Relaxed structures: P4/mmm CoPt(100) on Pnma Ni2Si(100)

5 cells of CoPt(100) on 2 of Ni2Si(100), with [001] along [010]; the film is strained by +4.7% and −0.4% in the plane and −2.4% along its normal. The learned potential PET-MAD placed the film on the substrate, for up to three pairs of terminations. DFT then relaxed up to 6 Å on each side of the interface, with the rest of the substrate held and the rest of the film rigid, and the same atoms of each slab alone.

The interface (25 Co, 40 Ni, 25 Pt and 20 Si atoms), relaxed in r2SCAN+rVV10:
110
Lattice="3.698 0 0 0 13.9923 0 0 0 38.4" pbc="T T F"
Ni 0.925 4.843 7.156
Ni 0.925 11.839 7.156
Ni 0.927 0.346 7.775
Si 0.927 2.627 7.808
Ni 0.927 7.342 7.775
Si 0.927 9.623 7.808
Si 2.776 6.073 7.86
Si 2.776 13.069 7.86
Ni 2.775 3.864 8.466
Ni 2.775 10.86 8.466
Ni 2.775 1.465 8.933
Ni 2.775 8.461 8.933
Ni 0.927 5.466 9.457
Ni 0.927 12.462 9.457
Si 0.927 0.732 10.136
Ni 0.925 3.023 10.099
Si 0.927 7.728 10.136
Ni 0.925 10.019 10.099
Si 2.775 4.254 10.699
Si 2.775 11.25 10.699
Ni 2.775 6.543 10.784
Ni 2.775 13.539 10.784
Ni 2.772 1.973 11.43
Ni 2.772 8.969 11.43
Ni 0.924 4.97 11.871
Ni 0.924 11.966 11.871
Ni 0.925 0.418 12.451
Ni 0.925 7.415 12.451
Si 0.925 2.7 12.637
Si 0.925 9.696 12.637
Si 2.774 6.198 13.04
Si 2.774 13.194 13.04
Ni 2.774 3.917 13.227
Ni 2.774 10.913 13.227
Ni 2.774 1.426 13.837
Ni 2.774 8.405 13.872
Ni 0.924 5.599 14.321
Ni 0.925 12.556 14.31
Ni 0.924 3.118 14.868
Ni 0.924 10.078 14.863
Si 0.924 0.789 15.07
Si 0.924 7.807 15.161
Si 2.773 4.325 15.525
Si 2.773 11.283 15.529
Ni 2.773 6.564 15.806
Ni 2.773 13.535 15.771
Ni 2.773 2.075 16.169
Ni 2.773 9.06 16.248
Ni 0.924 4.971 16.783
Ni 0.924 11.954 16.761
Ni 0.924 0.359 17.273
Si 0.924 2.677 17.405
Ni 0.924 7.365 17.396
Si 0.924 9.662 17.704
Ni 2.773 10.909 17.966
Ni 2.773 3.898 18.124
Si 2.773 6.183 18.168
Si 2.773 13.152 18.25
Ni 2.773 1.462 18.483
Ni 2.773 8.457 18.568
Co 0.925 5.312 19.385
Co 0.924 11.425 19.478
Co 0.923 0.129 19.691
Co 0.924 2.731 19.667
Co 0.924 8.418 19.923
Pt 2.773 6.819 20.661
Pt 2.773 9.949 20.734
Pt 2.773 4.106 20.798
Pt 2.772 12.657 20.797
Pt 2.771 1.395 20.938
Co 0.923 5.514 22.12
Co 0.924 11.183 22.142
Co 0.922 2.768 22.24
Co 0.928 8.332 22.194
Co 0.924 13.926 22.222
Pt 2.772 6.915 23.426
Pt 2.775 9.699 23.45
Pt 2.776 1.292 23.535
Pt 2.77 4.131 23.473
Pt 2.772 12.503 23.48
Co 0.925 2.706 24.825
Co 0.925 5.504 24.825
Co 0.925 8.303 24.825
Co 0.925 11.101 24.825
Co 0.925 13.899 24.825
Pt 2.774 1.306 26.129
Pt 2.774 4.105 26.129
Pt 2.774 6.903 26.129
Pt 2.774 9.702 26.129
Pt 2.774 12.5 26.129
Co 0.925 2.706 27.433
Co 0.925 5.504 27.433
Co 0.925 8.303 27.433
Co 0.925 11.101 27.433
Co 0.925 13.899 27.433
Pt 2.774 1.306 28.736
Pt 2.774 4.105 28.736
Pt 2.774 6.903 28.736
Pt 2.774 9.702 28.736
Pt 2.774 12.5 28.736
Co 0.925 2.706 30.04
Co 0.925 5.504 30.04
Co 0.925 8.303 30.04
Co 0.925 11.101 30.04
Co 0.925 13.899 30.04
Pt 2.774 1.306 31.344
Pt 2.774 4.105 31.344
Pt 2.774 6.903 31.344
Pt 2.774 9.702 31.344
Pt 2.774 12.5 31.344

The strained slab of P4/mmm CoPt(100) alone (25 Co and 25 Pt atoms), relaxed in r2SCAN+rVV10:
50
Lattice="3.698 0 0 0 13.9923 0 0 0 25.6" pbc="T T F"
Co 0.927 2.727 7.092
Co 0.927 5.525 7.093
Co 0.927 8.324 7.092
Co 0.927 11.122 7.093
Co 0.927 13.921 7.093
Pt 2.776 1.342 8.095
Pt 2.776 4.14 8.095
Pt 2.776 6.939 8.095
Pt 2.776 9.737 8.095
Pt 2.776 12.536 8.095
Co 0.924 2.734 9.54
Co 0.924 5.532 9.54
Co 0.924 8.331 9.54
Co 0.924 11.129 9.54
Co 0.924 13.928 9.54
Pt 2.769 1.337 10.803
Pt 2.769 4.135 10.803
Pt 2.769 6.934 10.803
Pt 2.769 9.732 10.803
Pt 2.769 12.531 10.803
Co 0.923 2.724 12.148
Co 0.923 5.522 12.148
Co 0.923 8.321 12.148
Co 0.923 11.119 12.148
Co 0.923 13.918 12.148
Pt 2.772 1.325 13.452
Pt 2.772 4.123 13.452
Pt 2.772 6.922 13.452
Pt 2.772 9.72 13.452
Pt 2.772 12.519 13.452
Co 0.923 2.724 14.756
Co 0.923 5.522 14.756
Co 0.923 8.321 14.756
Co 0.923 11.119 14.756
Co 0.923 13.918 14.756
Pt 2.772 1.325 16.059
Pt 2.772 4.123 16.059
Pt 2.772 6.922 16.059
Pt 2.772 9.72 16.059
Pt 2.772 12.519 16.059
Co 0.923 2.724 17.363
Co 0.923 5.522 17.363
Co 0.923 8.321 17.363
Co 0.923 11.119 17.363
Co 0.923 13.918 17.363
Pt 2.772 1.325 18.667
Pt 2.772 4.123 18.667
Pt 2.772 6.922 18.667
Pt 2.772 9.72 18.667
Pt 2.772 12.519 18.667

The interface (25 Co, 40 Ni, 25 Pt and 20 Si atoms), relaxed in r2SCAN+rVV10:
110
Lattice="3.698 0 0 0 13.9923 0 0 0 38.4" pbc="T T F"
Ni 0.925 4.843 7.047
Ni 0.925 11.839 7.047
Ni 0.927 0.346 7.666
Si 0.927 2.627 7.699
Ni 0.927 7.342 7.666
Si 0.927 9.623 7.699
Si 2.776 6.073 7.751
Si 2.776 13.069 7.751
Ni 2.775 3.864 8.357
Ni 2.775 10.86 8.357
Ni 2.775 1.465 8.824
Ni 2.775 8.461 8.824
Ni 0.927 5.466 9.348
Ni 0.927 12.462 9.348
Si 0.927 0.732 10.027
Ni 0.925 3.023 9.99
Si 0.927 7.728 10.027
Ni 0.925 10.019 9.99
Si 2.775 4.254 10.59
Si 2.775 11.25 10.59
Ni 2.775 6.543 10.676
Ni 2.775 13.539 10.676
Ni 2.772 1.973 11.321
Ni 2.772 8.969 11.321
Ni 0.924 4.97 11.763
Ni 0.924 11.966 11.763
Ni 0.925 0.418 12.342
Ni 0.925 7.415 12.342
Si 0.925 2.7 12.528
Si 0.925 9.696 12.528
Si 2.774 6.198 12.932
Si 2.774 13.194 12.932
Ni 2.774 3.917 13.118
Ni 2.774 10.913 13.118
Ni 2.774 1.417 13.73
Ni 2.774 8.435 13.739
Ni 0.925 5.562 14.189
Ni 0.925 12.565 14.211
Ni 0.924 3.1 14.736
Ni 0.924 10.098 14.77
Si 0.925 7.795 14.931
Si 0.925 0.811 14.982
Si 2.773 4.3 15.4
Si 2.773 11.301 15.421
Ni 2.774 6.555 15.612
Ni 2.774 13.548 15.643
Ni 2.773 2.081 16.066
Ni 2.774 9.073 16.126
Ni 0.924 4.997 16.624
Ni 0.924 11.929 16.68
Ni 0.924 7.405 17.107
Ni 0.924 0.371 17.183
Si 0.925 9.669 17.369
Si 0.924 2.658 17.542
Ni 2.773 3.961 17.789
Si 2.773 6.192 18.012
Si 2.773 13.208 17.999
Ni 2.773 10.891 18.066
Ni 2.773 1.485 18.326
Ni 2.773 8.415 18.497
Pt 0.924 12.453 19.397
Pt 0.925 4.025 19.597
Pt 0.924 6.784 19.6
Pt 0.924 9.708 19.727
Pt 0.925 1.205 19.815
Co 2.774 2.682 21.02
Co 2.773 5.403 20.971
Co 2.773 8.292 21.027
Co 2.773 11.056 21.004
Co 2.773 13.781 21.009
Pt 0.924 12.449 22.237
Pt 0.924 4.054 22.297
Pt 0.924 6.835 22.28
Pt 0.924 1.258 22.374
Pt 0.924 9.622 22.364
Co 2.773 5.436 23.61
Co 2.773 8.224 23.643
Co 2.773 11.068 23.609
Co 2.773 13.826 23.627
Co 2.773 2.659 23.651
Pt 0.924 1.245 24.976
Pt 0.924 4.044 24.976
Pt 0.924 6.842 24.976
Pt 0.924 9.641 24.976
Pt 0.924 12.439 24.976
Co 2.773 2.645 26.28
Co 2.773 5.443 26.28
Co 2.773 8.242 26.28
Co 2.773 11.04 26.28
Co 2.773 13.839 26.28
Pt 0.924 1.245 27.584
Pt 0.924 4.044 27.584
Pt 0.924 6.842 27.584
Pt 0.924 9.641 27.584
Pt 0.924 12.439 27.584
Co 2.773 2.645 28.887
Co 2.773 5.443 28.887
Co 2.773 8.242 28.887
Co 2.773 11.04 28.887
Co 2.773 13.839 28.887
Pt 0.924 1.245 30.191
Pt 0.924 4.044 30.191
Pt 0.924 6.842 30.191
Pt 0.924 9.641 30.191
Pt 0.924 12.439 30.191
Co 2.773 2.645 31.495
Co 2.773 5.443 31.495
Co 2.773 8.242 31.495
Co 2.773 11.04 31.495
Co 2.773 13.839 31.495

The strained slab of P4/mmm CoPt(100) alone (25 Co and 25 Pt atoms), relaxed in r2SCAN+rVV10:
50
Lattice="3.698 0 0 0 13.9923 0 0 0 25.6" pbc="T T F"
Pt 0.925 1.246 6.897
Pt 0.925 4.044 6.897
Pt 0.925 6.843 6.897
Pt 0.925 9.641 6.897
Pt 0.925 12.44 6.897
Co 2.774 2.644 8.172
Co 2.774 5.442 8.172
Co 2.774 8.241 8.172
Co 2.774 11.039 8.172
Co 2.774 13.838 8.172
Pt 0.925 1.242 9.518
Pt 0.925 4.041 9.518
Pt 0.925 6.839 9.518
Pt 0.925 9.638 9.518
Pt 0.925 12.436 9.518
Co 2.774 2.642 10.862
Co 2.774 5.44 10.862
Co 2.774 8.239 10.862
Co 2.774 11.037 10.862
Co 2.774 13.836 10.862
Pt 0.925 1.245 12.148
Pt 0.925 4.043 12.148
Pt 0.925 6.842 12.148
Pt 0.925 9.64 12.148
Pt 0.925 12.438 12.148
Co 2.774 2.644 13.452
Co 2.774 5.442 13.452
Co 2.774 8.241 13.452
Co 2.774 11.039 13.452
Co 2.774 13.838 13.452
Pt 0.925 1.245 14.756
Pt 0.925 4.043 14.756
Pt 0.925 6.842 14.756
Pt 0.925 9.64 14.756
Pt 0.925 12.438 14.756
Co 2.774 2.644 16.059
Co 2.774 5.442 16.059
Co 2.774 8.241 16.059
Co 2.774 11.039 16.059
Co 2.774 13.838 16.059
Pt 0.925 1.245 17.363
Pt 0.925 4.043 17.363
Pt 0.925 6.842 17.363
Pt 0.925 9.64 17.363
Pt 0.925 12.438 17.363
Co 2.774 2.644 18.667
Co 2.774 5.442 18.667
Co 2.774 8.241 18.667
Co 2.774 11.039 18.667
Co 2.774 13.838 18.667

The interface (25 Co, 40 Ni, 25 Pt and 20 Si atoms), relaxed in r2SCAN+rVV10:
110
Lattice="3.698 0 0 0 13.9923 0 0 0 38.4" pbc="T T F"
Ni 2.776 1.722 7.058
Ni 2.776 8.718 7.058
Ni 0.926 4.984 7.343
Ni 0.926 11.98 7.343
Si 0.926 2.739 7.895
Si 0.926 9.735 7.895
Si 2.776 6.193 7.989
Si 2.776 13.19 7.989
Ni 0.926 0.436 8.108
Ni 0.926 7.432 8.108
Ni 2.776 3.917 8.599
Ni 2.776 10.914 8.599
Ni 2.775 1.501 9.376
Ni 2.775 8.497 9.376
Ni 0.927 5.511 9.7
Ni 0.927 12.507 9.7
Ni 0.925 3.04 10.261
Ni 0.925 10.037 10.261
Si 0.926 0.739 10.486
Si 0.926 7.736 10.486
Si 2.775 4.264 10.867
Si 2.775 11.26 10.867
Ni 2.775 6.542 11.12
Ni 2.775 13.538 11.12
Ni 2.772 2.028 11.743
Ni 2.772 9.024 11.743
Ni 0.925 4.943 12.13
Ni 0.925 11.939 12.13
Ni 0.925 0.418 12.759
Ni 0.925 7.415 12.759
Si 0.925 2.7 12.945
Si 0.925 9.696 12.945
Si 2.774 6.176 13.362
Si 2.774 13.191 13.355
Ni 2.774 3.908 13.591
Ni 2.774 10.916 13.56
Ni 2.775 8.411 14.133
Ni 2.775 1.428 14.165
Ni 0.926 5.518 14.598
Ni 0.926 12.548 14.574
Ni 0.927 3.078 15.239
Ni 0.927 10.091 15.162
Si 0.927 0.784 15.382
Si 0.927 7.76 15.363
Si 2.776 11.286 15.844
Si 2.776 4.28 15.9
Ni 2.776 6.548 16.012
Ni 2.776 13.551 16.007
Ni 2.777 9.023 16.508
Ni 2.777 2.006 16.62
Ni 0.928 12.075 17.023
Ni 0.928 5.132 17.134
Si 0.928 9.852 17.523
Ni 0.928 0.432 17.614
Ni 0.928 7.59 17.605
Si 0.928 2.721 17.812
Ni 2.778 3.98 18.276
Ni 2.777 10.891 18.319
Si 2.778 6.349 18.386
Si 2.778 13.298 18.395
Co 0.93 12.297 19.551
Co 0.929 4.035 19.734
Co 0.93 9.485 19.727
Co 0.93 1.281 19.81
Co 0.93 6.831 19.803
Pt 2.779 13.781 20.815
Pt 2.779 2.672 20.897
Pt 2.779 5.415 20.861
Pt 2.779 8.196 20.904
Pt 2.779 10.988 20.884
Co 0.931 12.411 22.206
Co 0.931 1.192 22.254
Co 0.931 4.01 22.279
Co 0.93 6.822 22.3
Co 0.93 9.632 22.281
Pt 2.78 5.414 23.537
Pt 2.78 11.027 23.545
Pt 2.78 13.807 23.538
Pt 2.78 2.579 23.552
Pt 2.78 8.22 23.556
Co 0.931 1.215 24.896
Co 0.931 4.013 24.896
Co 0.931 6.811 24.896
Co 0.931 9.61 24.896
Co 0.931 12.408 24.896
Pt 2.78 2.614 26.2
Pt 2.78 5.412 26.2
Pt 2.78 8.211 26.2
Pt 2.78 11.009 26.2
Pt 2.78 13.808 26.2
Co 0.931 1.215 27.504
Co 0.931 4.013 27.504
Co 0.931 6.811 27.504
Co 0.931 9.61 27.504
Co 0.931 12.408 27.504
Pt 2.78 2.614 28.808
Pt 2.78 5.412 28.808
Pt 2.78 8.211 28.808
Pt 2.78 11.009 28.808
Pt 2.78 13.808 28.808
Co 0.931 1.215 30.111
Co 0.931 4.013 30.111
Co 0.931 6.811 30.111
Co 0.931 9.61 30.111
Co 0.931 12.408 30.111
Pt 2.78 2.614 31.415
Pt 2.78 5.412 31.415
Pt 2.78 8.211 31.415
Pt 2.78 11.009 31.415
Pt 2.78 13.808 31.415
